Relaxed point defects in Be3Te6Zn2Hg (Pmc21)

Each is one defect in a periodic cell, named by the atoms that it adds and removes. Nearby atoms may have rearranged, and its site needn't be the most stable one. Unless it was free, the lattice is the bulk crystal's, which may come from another functional.

One interstitial H atom (Be24HHg8Te48Zn16, charge +1), loosely relaxed in r2SCAN:
97
Lattice="-8.3404 0 6.9274 8.3404 0 6.9274 0 21.9796 0" pbc="T T T"
Zn 0 2.326 0.007
Zn -0.001 17.167 0.003
Te -2.233 13.814 2.4
Te 2.233 13.814 2.401
Te -2.104 6.011 2.465
Te 2.1 6.016 2.465
Te -2.086 20.88 2.464
Te 2.083 20.88 2.465
Te -0.001 2.277 2.659
Te -0.005 9.233 2.737
Te -0.001 17.101 2.658
Be -2.084 1.149 3.439
Be 2.082 1.149 3.44
Be -2.126 16.032 3.439
Be 2.125 16.033 3.439
Zn -0.001 4.774 3.49
Be -2.163 8.214 3.483
Be 2.158 8.219 3.484
Hg -4.227 12.144 3.535
Hg 4.228 12.145 3.536
Zn -0.002 19.626 3.461
Zn 4.179 19.655 3.47
H -0.01 10.72 3.563
Hg 0 12.996 3.684
Te -6.26 1.074 5.93
Te -2.084 1.078 5.929
Te 2.082 1.077 5.929
Te 6.259 1.074 5.93
Te -6.269 8.181 5.904
Te -2.125 8.163 5.901
Te 2.125 8.164 5.902
Te 6.269 8.181 5.905
Te -6.251 15.9 5.92
Te -2.09 15.88 5.923
Te 2.089 15.879 5.923
Te 6.25 15.9 5.92
Te -4.177 4.837 6.124
Te 0 4.845 6.135
Te 4.176 4.837 6.125
Te -4.17 19.68 6.119
Te -0.001 19.669 6.115
Te 4.167 19.68 6.119
Te 0 12.415 6.337
Te -4.166 12.453 6.288
Te 4.166 12.453 6.287
Zn -4.174 2.317 6.93
Zn -0.001 2.326 6.936
Zn 4.172 2.317 6.929
Be -6.26 5.95 6.91
Be -2.091 5.946 6.918
Be 2.091 5.946 6.919
Be 6.26 5.949 6.91
Be -2.089 13.643 6.935
Be 2.089 13.642 6.937
Be -6.241 13.665 6.896
Be 6.241 13.664 6.895
Zn -4.166 17.176 6.929
Zn 0 17.159 6.917
Zn 4.164 17.175 6.929
Be -6.258 20.801 6.901
Be -2.083 20.804 6.899
Be 2.08 20.803 6.899
Be 6.255 20.801 6.901
Hg -0.001 9.624 6.953
Hg -4.195 9.737 6.961
Hg 4.197 9.737 6.961
Te -2.077 6.071 9.394
Te 2.076 6.07 9.396
Te -2.1 13.772 9.369
Te 2.098 13.771 9.371
Te -2.078 20.887 9.389
Te 2.074 20.886 9.389
Te -4.167 2.269 9.583
Te -0.001 2.285 9.587
Te 4.163 2.265 9.582
Te -4.149 17.146 9.585
Te 0 17.107 9.576
Te 4.148 17.146 9.585
Te -4.163 9.459 9.732
Te -0.001 9.514 9.736
Te 4.161 9.459 9.732
Be -2.079 1.152 10.366
Be 2.076 1.151 10.366
Zn -4.134 4.767 10.402
Zn 0 4.79 10.392
Zn 4.13 4.761 10.401
Be -2.069 8.307 10.389
Be 2.067 8.308 10.389
Hg -0.002 12.243 10.414
Be -2.084 16.002 10.371
Be 2.084 16.002 10.372
Zn -0.002 19.626 10.39
Zn 4.159 19.655 10.397
Te 0 4.84 13.047
Te -0.001 19.67 13.045
Te 0 12.509 13.217
Hg 0 9.82 13.763

One interstitial H atom (Be24HHg8Te48Zn16, charge -1), loosely relaxed in r2SCAN:
97
Lattice="-8.3404 0 6.9274 8.3404 0 6.9274 0 21.9796 0" pbc="T T T"
Hg 0 9.765 0.031
Zn -0.002 17.221 0.051
Te -2.08 6.097 2.431
Te 2.075 6.072 2.429
Te 2.11 13.731 2.412
Te -2.105 13.789 2.423
Te -2.094 20.919 2.426
Te 2.063 20.898 2.444
Te -0.007 2.305 2.618
Te -0.043 17.097 2.644
Te 0.005 9.543 2.809
Be -2.092 1.174 3.397
Be 2.074 1.165 3.395
Zn -0.002 4.807 3.428
Be -2.074 8.349 3.428
Be 2.056 8.308 3.442
Be -2.085 16.051 3.406
Zn -0.045 19.568 3.394
Hg -4.165 12.223 3.474
Hg -0.024 12.295 3.522
Zn 4.169 19.702 3.491
Be 3.017 15.532 3.756
H 4.181 14.876 4.258
Te -6.253 1.091 5.891
Te -2.089 1.091 5.891
Te 2.087 1.091 5.887
Te 6.252 1.092 5.888
Te -6.256 8.217 5.866
Te -2.082 8.217 5.865
Te 2.094 8.22 5.879
Te 6.25 8.219 5.879
Te -6.287 15.902 5.899
Te -2.056 15.901 5.898
Te 2.081 15.908 5.97
Te 6.266 15.913 5.972
Te -4.17 4.867 6.095
Te 0.002 4.864 6.091
Te 4.17 4.865 6.092
Te -4.17 19.693 6.087
Te -0.005 19.703 6.069
Te 4.169 19.661 6.125
Te -4.168 12.488 6.242
Te 4.173 12.489 6.171
Te 0.009 12.484 6.288
Zn -4.171 17.134 6.823
Zn -4.171 2.343 6.888
Zn 0 2.338 6.885
Zn 4.17 2.342 6.888
Be -6.257 6.001 6.872
Be -2.082 6.001 6.872
Be 2.087 6.004 6.876
Be 6.254 6.004 6.876
Hg -4.169 9.785 6.921
Hg 4.172 9.831 6.931
Be -6.248 13.668 6.907
Be -2.088 13.667 6.907
Be 2.116 13.663 6.925
Be 6.229 13.665 6.923
Be -6.259 20.812 6.878
Be -2.082 20.812 6.878
Be 2.083 20.812 6.867
Be 6.255 20.813 6.867
Hg 0.003 9.766 6.958
Zn 4.171 17.12 6.988
Zn 0.003 17.215 6.972
Te -2.1 13.729 9.339
Te -2.074 6.071 9.356
Te 2.08 6.097 9.358
Te 2.112 13.786 9.352
Te -2.067 20.898 9.372
Te 2.093 20.918 9.353
Te -4.171 2.296 9.544
Te 0.004 2.306 9.544
Te 4.168 2.319 9.548
Te -4.172 17.262 9.463
Te 0.038 17.098 9.568
Te 4.168 17.136 9.612
Te -4.168 9.374 9.686
Te -0.003 9.54 9.735
Te 4.172 9.507 9.709
Be -2.076 1.165 10.323
Be 2.088 1.174 10.324
Hg -4.166 12.06 10.251
Be 2.081 16.048 10.334
Zn 0.042 19.569 10.323
Zn -4.17 4.806 10.355
Zn 0.003 4.807 10.357
Zn 4.17 4.83 10.359
Be -2.054 8.306 10.37
Be 2.077 8.349 10.355
Zn 4.171 19.651 10.354
Hg 0.034 12.29 10.452
Be -2.996 15.54 10.678
Te -0.001 4.865 13.02
Te 0.003 19.706 12.997
Te -0.005 12.484 13.218
Zn 0 2.338 13.813

One interstitial H atom (Be24HHg8Te48Zn16, atomic moments summing to 0.6 μB), loosely relaxed in r2SCAN:
97
Lattice="-8.3404 0 6.9274 8.3404 0 6.9274 0 21.9796 0" pbc="T T T"
Zn -0.001 2.337 0.011
Zn -0.001 17.16 0.026
Te -2.18 13.879 2.41
Te 2.178 13.879 2.409
Te -2.143 5.973 2.466
Te 2.141 5.973 2.467
Te -2.09 20.883 2.469
Te 2.087 20.883 2.471
Te -0.001 2.278 2.662
Te -0.001 9.066 2.679
Te -0.001 17.124 2.678
H -0.002 10.829 3.237
Be -2.085 1.149 3.439
Be 2.083 1.15 3.44
Zn -0.001 4.792 3.463
Be -2.146 8.194 3.472
Be 2.144 8.195 3.472
Hg -4.132 12.194 3.53
Hg 4.131 12.195 3.53
Hg -0.001 12.6 3.528
Be -2.121 16.05 3.462
Be 2.12 16.05 3.461
Zn -0.002 19.633 3.466
Te -6.261 1.077 5.933
Te -2.084 1.078 5.931
Te 2.082 1.078 5.931
Te 6.259 1.078 5.933
Te -6.254 8.173 5.88
Te -2.088 8.179 5.901
Te 2.086 8.179 5.901
Te 6.253 8.173 5.88
Te -6.255 15.902 5.932
Te -2.099 15.889 5.943
Te 2.098 15.889 5.943
Te 6.252 15.902 5.932
Te -4.171 4.838 6.119
Te -0.001 4.845 6.12
Te 4.168 4.837 6.12
Te -4.172 19.682 6.127
Te -0.001 19.669 6.122
Te 4.169 19.682 6.127
Te -4.158 12.454 6.299
Te 0 12.5 6.332
Te 4.157 12.454 6.299
Zn -4.172 2.33 6.929
Zn -0.001 2.339 6.929
Zn 4.169 2.329 6.929
Be -6.25 5.959 6.91
Be -2.084 5.967 6.912
Be 2.082 5.967 6.913
Be 6.248 5.958 6.909
Hg -0.001 9.771 6.913
Be -6.231 13.662 6.926
Be 6.23 13.662 6.926
Zn 0 17.149 6.926
Zn -4.172 17.172 6.949
Zn 4.17 17.172 6.95
Be -6.257 20.806 6.906
Be -2.082 20.805 6.901
Be 2.08 20.805 6.902
Be 6.255 20.806 6.904
Hg -4.183 9.725 6.968
Hg 4.182 9.724 6.968
Be -2.084 13.644 6.972
Be 2.083 13.644 6.972
Te -2.077 6.072 9.388
Te 2.075 6.072 9.39
Te -2.103 13.765 9.407
Te 2.103 13.764 9.407
Te -2.067 20.885 9.393
Te 2.065 20.885 9.393
Te -4.155 2.244 9.58
Te 4.153 2.243 9.581
Te -0.002 2.295 9.583
Te 0 17.103 9.585
Te -4.147 17.161 9.601
Te 4.146 17.161 9.601
Te -4.189 9.482 9.742
Te -0.001 9.516 9.72
Te 4.188 9.481 9.741
Be -2.068 1.146 10.367
Be 2.066 1.146 10.367
Zn -4.115 4.737 10.394
Zn 4.114 4.737 10.394
Zn -0.002 4.803 10.401
Be -2.083 8.327 10.373
Be 2.082 8.327 10.373
Be -2.088 15.994 10.383
Be 2.087 15.994 10.383
Zn -0.001 19.609 10.401
Zn -4.153 19.656 10.402
Zn 4.151 19.656 10.402
Hg -0.001 12.24 10.467
Te -0.001 4.845 13.057
Te -0.001 19.671 13.055
Te -0.001 12.482 13.259
Hg 0 9.77 13.816
